Relaxed structures: Fm-3m Al(100) on Fm-3m HfO2(110)

9 cells of Al(100) on 4 of HfO2(110), with [01-2] along [1-1-1]; the film is strained by +3.4% and −2.5% in the plane and −0.3% along its normal. The learned potential PET-MAD placed the film on the substrate, for up to three pairs of terminations. DFT then relaxed up to 6 Å on each side of the interface, with the rest of the substrate held and the rest of the film rigid, and the same atoms of each slab alone.

The interface (Al54Hf44O88), relaxed in r2SCAN+rVV10:
186
Lattice="7.1247 5.0379 0 -7.1247 5.0379 0 0 0 44.8" pbc="T T F"
O -5.343 3.824 7.073
O -1.781 3.824 7.073
O 1.782 3.824 7.073
O 5.344 3.824 7.073
O -5.343 6.25 7.076
O -1.781 6.25 7.076
O 1.782 6.25 7.076
O 5.344 6.25 7.076
Hf -3.561 5.034 7.331
Hf 0.001 5.034 7.331
Hf 3.563 5.034 7.331
Hf 0.001 10.072 7.331
Hf -1.779 2.517 8.728
Hf 1.783 2.517 8.728
Hf -1.779 7.555 8.728
Hf 1.783 7.555 8.728
O 0.001 1.262 8.901
O -3.56 3.763 8.899
O 0.002 3.763 8.899
O 3.564 3.763 8.899
O -3.561 6.3 8.901
O 0.001 6.3 8.901
O 3.563 6.3 8.901
O 0.002 8.801 8.899
O -1.78 1.263 10.681
O 1.782 1.262 10.681
O -5.343 3.783 10.68
O -1.781 3.783 10.68
O 1.782 3.783 10.68
O 5.344 3.783 10.68
O -1.78 6.3 10.681
O 1.782 6.3 10.681
Hf -0.001 0 10.752
Hf -3.563 5.038 10.752
Hf -0.001 5.038 10.752
Hf 3.561 5.038 10.752
O 0 1.26 12.466
Hf -1.781 2.519 12.466
Hf 1.781 2.519 12.466
O -3.562 3.779 12.466
O 0 3.779 12.466
O 3.562 3.779 12.466
O -3.562 6.297 12.466
O 0 6.297 12.466
O 3.562 6.297 12.466
Hf -1.781 7.557 12.466
Hf 1.781 7.557 12.466
O 0 8.816 12.466
Hf 0 0 14.247
O -1.781 1.259 14.247
O 1.781 1.259 14.247
O -5.344 3.778 14.247
O -1.781 3.779 14.247
O 1.781 3.779 14.247
O 5.344 3.778 14.247
Hf -3.562 5.038 14.247
Hf 0 5.038 14.247
Hf 3.562 5.038 14.247
O -1.781 6.297 14.247
O 1.781 6.297 14.247
O 0 1.26 16.028
Hf -1.781 2.519 16.028
Hf 1.781 2.519 16.028
O -3.562 3.779 16.028
O 0 3.779 16.028
O 3.562 3.779 16.028
O -3.562 6.297 16.028
O 0 6.297 16.028
O 3.562 6.297 16.028
Hf -1.781 7.557 16.028
Hf 1.781 7.557 16.028
O 0 8.816 16.028
Hf 0 0 17.809
O -1.781 1.259 17.809
O 1.781 1.259 17.809
O -5.344 3.778 17.809
O -1.781 3.779 17.809
O 1.781 3.779 17.809
O 5.344 3.778 17.809
Hf -3.562 5.038 17.809
Hf 0 5.038 17.809
Hf 3.562 5.038 17.809
O -1.781 6.297 17.809
O 1.781 6.297 17.809
O 0 1.26 19.591
Hf -1.781 2.519 19.591
Hf 1.781 2.519 19.591
O -3.562 3.779 19.591
O 0 3.779 19.591
O 3.562 3.779 19.591
O -3.562 6.297 19.591
O 0 6.297 19.591
O 3.562 6.297 19.591
Hf -1.781 7.557 19.591
Hf 1.781 7.557 19.591
O 0 8.816 19.591
Hf -3.53 5.072 21.335
O -1.747 1.42 21.401
O 1.739 1.398 21.395
O -5.248 3.938 21.361
O -1.777 3.923 21.425
O 1.781 3.914 21.386
O 5.244 3.943 21.392
Hf -0.012 5.093 21.379
Hf 3.536 5.065 21.356
O 1.731 6.441 21.391
O -1.726 6.458 21.372
Hf -0.012 10.042 21.418
O 0.017 8.514 22.828
Hf 1.758 2.472 23.138
O -3.531 6.143 23.106
Hf -1.75 2.494 23.184
O 3.566 6.135 23.15
Hf -1.782 7.601 23.246
Hf 1.774 7.577 23.178
O -0.014 1.073 23.263
O -3.525 3.608 23.278
O 0.034 3.625 23.253
O 3.463 3.614 23.303
O -0.042 6.125 23.271
O 5.49 4.116 24.658
O -5.497 3.993 24.827
Hf -3.578 5.036 24.861
Hf 3.637 5.038 24.917
O -1.905 1.522 25.047
O 1.909 1.47 24.973
Hf 0.038 5.08 24.998
O 1.818 6.52 25.039
O -1.72 3.978 25.11
O -1.913 6.521 25.085
Hf -0.022 0.211 25.211
O 1.752 3.985 25.273
Al 2.172 2.59 26.434
Al 1.871 7.827 26.367
Al -2.05 2.709 26.474
Al -2.324 7.158 26.804
Al -0.397 8.833 27.702
Al 0.174 1.52 27.799
Al -3.995 4.871 27.789
Al -0.138 5.585 27.896
Al 3.782 5.734 27.863
Al -4.554 6.855 29.617
Al -3.698 2.847 29.686
Al 0.194 3.458 29.704
Al 4.265 3.894 29.717
Al -2.122 5.121 29.72
Al 1.844 5.647 29.75
Al -1.406 1.164 29.83
Al -6.04 4.553 29.793
Al -0.496 7.341 29.886
Al -1.744 3.142 31.648
Al 2.229 3.682 31.634
Al 0.659 1.473 31.669
Al -4.085 4.835 31.677
Al -0.136 5.365 31.729
Al 3.787 5.916 31.71
Al -2.529 7.051 31.661
Al 1.485 7.614 31.67
Al -0.943 9.323 31.703
Al -1.33 1.186 33.687
Al -3.705 2.865 33.687
Al 0.254 3.425 33.687
Al 4.212 3.985 33.687
Al -6.08 4.545 33.687
Al -2.121 5.104 33.687
Al 1.837 5.664 33.687
Al -4.496 6.784 33.687
Al -0.538 7.343 33.687
Al 0.649 1.465 35.692
Al -1.726 3.144 35.692
Al 2.232 3.704 35.692
Al -4.101 4.823 35.692
Al -0.143 5.383 35.692
Al 3.816 5.943 35.692
Al -2.518 7.062 35.692
Al 1.44 7.622 35.692
Al -0.934 9.301 35.692
Al -1.328 1.184 37.715
Al -3.703 2.863 37.715
Al 0.255 3.423 37.715
Al 4.213 3.983 37.715
Al -6.078 4.543 37.715
Al -2.12 5.102 37.715
Al 1.839 5.662 37.715
Al -4.494 6.782 37.715
Al -0.536 7.341 37.715

The strained slab of Fm-3m Al(100) alone (Al54), relaxed in r2SCAN+rVV10:
54
Lattice="7.1247 5.0379 0 -7.1247 5.0379 0 0 0 24" pbc="T T F"
Al 0.665 1.475 7.009
Al -1.71 3.154 7.009
Al 2.248 3.714 7.009
Al -4.085 4.833 7.009
Al -0.127 5.393 7.009
Al 3.831 5.953 7.009
Al -2.502 7.072 7.009
Al 1.456 7.632 7.009
Al -0.919 9.312 7.009
Al -1.315 1.195 9.017
Al -3.689 2.874 9.017
Al 0.269 3.434 9.017
Al 4.227 3.994 9.017
Al -6.064 4.554 9.017
Al -2.106 5.113 9.017
Al 1.852 5.673 9.017
Al -4.481 6.793 9.017
Al -0.523 7.352 9.017
Al 0.665 1.475 10.977
Al -1.71 3.154 10.977
Al 2.248 3.714 10.977
Al -4.085 4.834 10.977
Al -0.127 5.393 10.977
Al 3.831 5.953 10.977
Al -2.502 7.073 10.977
Al 1.456 7.632 10.977
Al -0.919 9.312 10.977
Al -1.315 1.195 13.005
Al -3.69 2.875 13.005
Al 0.268 3.434 13.005
Al 4.226 3.994 13.005
Al -6.065 4.554 13.005
Al -2.107 5.114 13.005
Al 1.852 5.673 13.005
Al -4.481 6.793 13.005
Al -0.523 7.353 13.005
Al 0.664 1.474 15.01
Al -1.711 3.153 15.01
Al 2.247 3.713 15.01
Al -4.086 4.832 15.01
Al -0.128 5.392 15.01
Al 3.83 5.952 15.01
Al -2.503 7.072 15.01
Al 1.455 7.631 15.01
Al -0.92 9.311 15.01
Al -1.313 1.193 17.033
Al -3.688 2.872 17.033
Al 0.27 3.432 17.033
Al 4.228 3.992 17.033
Al -6.063 4.552 17.033
Al -2.105 5.112 17.033
Al 1.853 5.671 17.033
Al -4.48 6.791 17.033
Al -0.521 7.351 17.033
